Relaxed crystal structures

TiCoSi (F-43m), relaxed in r2SCAN:
{"group": "F-43m", "cell": {"a": 5.539}, "sites": [["Ti", "4b", 0.5, 0.5, 0.5], ["Co", "4c", 0.25, 0.25, 0.25], ["Si", "4a", 0, 0, 0]]}

ScCoSi (P-62m), relaxed in r2SCAN:
{"group": "P-62m", "cell": {"a": 6.503, "c": 3.642}, "sites": [["Sc", "3g", 0.5841, 0, 0.5], ["Co", "3f", 0.2416, 0, 0], ["Si", "2c", "1/3", "2/3", 0], ["Si", "1b", 0, 0, 0.5]]}
